Relaxed surfaces of GeSnTe2 (R3m)

Miller indices refer to the conventional cell with roughly a = 4.3 Å, c = 21.6 Å. A slab's termination, or an adsorbate's site, needn't be the most stable one. Unless it was free, the lattice is the bulk crystal's, which may come from another functional.

A (1 1 -2 15) slab (9 Ge, 9 Sn and 18 Te atoms), relaxed in r2SCAN+rVV10 with the first 12 atoms held:
36
Lattice="7.4713 0 0 -1.2452 13.041 0 0 0 24.596" pbc="T T F"
Sn 3.736 0.812 10.778
Te 2.49 3.541 10.957
Ge 1.245 6.445 11.392
Te 0 9.033 11.362
Sn 6.226 12.069 11.991
Te 6.226 1.758 12.17
Ge 4.981 4.662 12.605
Te 3.736 7.25 12.575
Sn 2.49 10.286 13.204
Te 1.245 13.015 13.382
Ge 1.245 2.878 13.818
Te 0 5.466 13.788
Sn 0.011 6.287 7.363
Te 6.25 8.892 7.422
Te 4.936 1.321 7.992
Ge 4.922 11.963 8.069
Sn 3.632 4.458 8.441
Te 2.432 7.138 8.758
Ge 0.931 9.962 8.939
Te -0.091 12.587 9.152
Sn -0.213 2.512 9.462
Te 6.101 5.297 9.823
Ge 5.055 8.406 9.894
Te 3.729 10.823 10.304
Sn 6.157 8.513 14.44
Te 4.929 11.193 14.725
Ge 5.132 1.143 15.087
Te 3.85 3.67 15.119
Sn 2.62 6.791 15.399
Te 1.288 9.419 15.93
Ge 0.22 12.537 15.926
Te 0.119 1.897 16.213
Sn 6.19 4.944 16.444
Te 4.991 7.543 16.953
Ge 3.477 10.743 17.059
Te 3.731 0.198 17.341

A (21-34) slab (8 Ge, 8 Sn and 16 Te atoms), relaxed in r2SCAN+rVV10 with the first 16 atoms held:
32
Lattice="7.7444 0 0 2.4026 11.1569 0 0 0 23.9534" pbc="T T F"
Sn 5.035 2.251 9.877
Ge 2.372 7.828 9.875
Te 8.63 10.65 9.915
Te 3.326 5.121 9.975
Ge 1.171 0.582 11.243
Sn 6.236 6.162 11.245
Te 7.429 3.403 11.283
Te 4.527 9.032 11.343
Ge 2.372 4.492 12.61
Sn 7.437 10.073 12.613
Te 3.326 1.785 12.711
Te 8.63 7.314 12.65
Te 7.429 0.068 14.018
Sn 6.236 2.826 13.98
Ge 3.574 8.403 13.978
Te 4.527 5.696 14.078
Te 6.174 2.85 7.22
Te 3.282 8.491 7.316
Sn 4.897 5.479 7.421
Ge 10.052 11.052 7.565
Te 7.293 6.773 8.503
Te 2.065 1.254 8.614
Sn 5.829 9.375 8.624
Ge 8.418 3.705 8.664
Ge 2.557 1.158 15.314
Te 0.98 3.969 15.375
Sn 7.634 6.736 15.399
Te 5.904 9.65 15.393
Ge 3.386 4.812 16.433
Te 4.625 2.399 16.618
Te 2.244 7.964 16.592
Sn 8.549 10.465 16.553

A (1 2 -3 11) slab (9 Ge, 9 Sn and 18 Te atoms), relaxed in r2SCAN+rVV10 with the first 12 atoms held:
36
Lattice="9.8585 0 0 4.7185 10.3916 0 0 0 24.1454" pbc="T T F"
Sn 10.983 8.443 10.6
Te 10.032 1.712 10.802
Ge 4.173 5.268 11.182
Te 7.753 9.014 11.238
Sn 7.208 2.099 11.754
Te 10.976 5.76 11.955
Ge 5.116 9.316 12.336
Te 3.978 2.67 12.392
Sn 8.151 6.147 12.907
Te 11.919 9.808 13.109
Ge 11.2 2.972 13.489
Te 4.922 6.718 13.545
Sn 12.805 6.69 7.279
Te 7.024 10.316 7.405
Te 10.007 7.231 7.898
Ge 5.832 3.546 8.084
Sn 9.399 0.392 8.262
Te 3.139 4.052 8.614
Ge 7.022 7.901 8.842
Te 5.913 0.998 9.103
Sn 9.938 4.605 9.42
Te 4.086 8.116 9.618
Ge 3.181 1.072 9.736
Te 6.865 4.963 10.202
Sn 8.919 10.273 14.103
Te 8.163 3.491 14.361
Te 1.21 0.257 14.725
Ge 11.894 7.091 14.74
Sn 5.163 3.678 15.014
Te 9.121 7.474 15.444
Ge 7.787 0.454 15.659
Te 11.861 4.423 15.824
Sn 5.641 8.024 16.105
Te 5.228 1.124 16.52
Ge 9.266 4.883 16.476
Te 12.733 8.441 16.995

A (20-25) slab (14 Ge, 14 Sn and 28 Te atoms), relaxed in r2SCAN+rVV10 with the first 20 atoms held:
56
Lattice="8.6272 0 0 -2.1568 15.933 0 0 0 26.3152" pbc="T T F"
Te 0 3.233 11.166
Te 4.314 3.233 11.166
Sn 2.157 5.77 11.442
Sn 6.47 5.77 11.442
Te 0 7.806 11.931
Te 4.314 7.806 11.931
Ge 2.157 10.127 12.298
Ge 6.47 10.127 12.298
Te 0 11.93 12.885
Te 4.314 11.93 12.885
Sn 2.157 14.467 13.161
Sn 6.47 14.467 13.161
Te 2.157 0.569 13.65
Te 6.47 0.569 13.65
Ge 0 2.89 14.017
Ge 4.314 2.89 14.017
Te 2.157 4.693 14.605
Te 6.47 4.693 14.605
Sn 0 7.23 14.88
Sn 4.314 7.23 14.88
Ge 8.615 0.001 7.523
Te 2.114 1.678 7.773
Te 6.484 1.668 7.775
Sn 0.002 3.931 8.224
Sn 4.307 4.237 8.296
Te 2.133 6.218 8.533
Te 6.45 6.237 8.525
Ge 4.35 8.438 9.237
Ge 0.004 8.552 9.266
Te 2.155 10.36 9.459
Te 6.454 10.35 9.482
Sn 0.052 12.805 10.017
Sn 4.276 12.823 10.023
Te 2.145 14.945 10.243
Te 6.465 14.953 10.174
Ge 2.179 1.395 10.51
Ge 6.473 1.395 10.504
Te 2.146 9.257 15.326
Te 6.458 9.298 15.353
Ge -0.105 11.645 16.076
Ge 4.415 11.634 16.06
Te 2.132 13.375 16.312
Te 6.448 13.493 16.285
Sn 2.161 0.19 16.595
Sn 6.509 0.186 16.586
Te -0.012 2.153 16.976
Te 4.29 2.184 17.02
Ge 2.347 4.397 17.313
Ge 6.523 4.486 17.341
Te -0.003 6.285 17.876
Te 4.34 6.27 17.875
Sn 6.61 8.52 18.164
Sn 2.198 8.815 18.251
Te -0.012 10.834 18.785
Te 4.314 10.871 18.769
Ge 2.172 12.586 18.919

A (31-42) slab (10 Ge, 10 Sn and 20 Te atoms), relaxed in r2SCAN+rVV10 with the first 16 atoms held:
40
Lattice="7.7444 0 0 2.9392 14.7919 0 0 0 24.1173" pbc="T T F"
Sn 2.632 4.629 10.235
Ge 4.11 12.028 10.235
Te 5.026 2.891 10.765
Te 6.265 10.212 10.788
Ge 7.714 1.248 11.266
Sn 9.175 8.641 11.267
Te 3.825 6.903 11.797
Te 5.064 14.224 11.82
Ge 6.513 5.261 12.298
Sn 7.974 12.654 12.298
Te 2.624 10.916 12.828
Te 0.924 3.445 12.851
Sn 3.834 1.874 13.33
Ge 5.312 9.273 13.329
Te 6.227 0.136 13.86
Te 7.467 7.457 13.883
Sn 9.035 7.322 7.273
Ge 10.511 14.726 7.431
Te 3.645 5.731 7.641
Te 4.879 13.071 7.688
Sn 7.719 11.183 8.349
Ge 6.303 3.804 8.477
Te 2.495 9.636 8.622
Te 0.836 2.203 8.709
Sn 3.467 0.372 9.291
Ge 4.938 7.669 9.327
Te 9.01 13.582 9.539
Te 7.377 6.118 9.585
Sn 2.696 5.96 14.653
Ge 4.16 13.341 14.71
Te 5.122 4.247 14.795
Te 6.405 11.622 14.857
Ge 7.921 2.497 15.364
Sn 9.414 9.934 15.469
Te 2.313 0.839 15.839
Te 4.035 8.296 15.807
Ge 6.632 6.125 16.195
Sn 8.088 13.667 16.299
Te 1.079 4.65 16.828
Te 2.805 12.242 16.895

A (1 0 -1 13) slab (7 Ge, 7 Sn and 14 Te atoms), relaxed in r2SCAN+rVV10 with the first 11 atoms held:
28
Lattice="4.3136 0 0 -2.1568 17.7714 0 0 0 26.638" pbc="T T F"
Sn 0 4.522 11.791
Te 2.157 16.837 11.764
Te 0 9.753 12.313
Ge 0 15.113 12.553
Te 2.157 2.469 13.306
Sn 2.157 7.925 13.332
Te 2.157 13.156 13.855
Ge 0 0.744 14.095
Te 0 5.871 14.847
Sn 0 11.328 14.874
Te 0 16.559 15.396
Te 0 7.014 7.198
Ge 2.157 5.479 8.087
Te 2.157 10.348 8.609
Te 0 2.932 9.337
Ge 0 8.718 9.384
Te 0 13.606 10.22
Sn 2.157 1.272 10.49
Te 2.157 6.343 10.742
Ge 2.157 11.917 10.9
Ge 2.157 4.349 15.87
Te 2.157 9.19 16.327
Sn 2.157 14.709 16.328
Te 0 2.073 16.961
Ge 0 7.58 17.031
Sn 2.157 0.294 17.934
Te 2.157 5.468 18.533
Sn 0 3.705 19.448
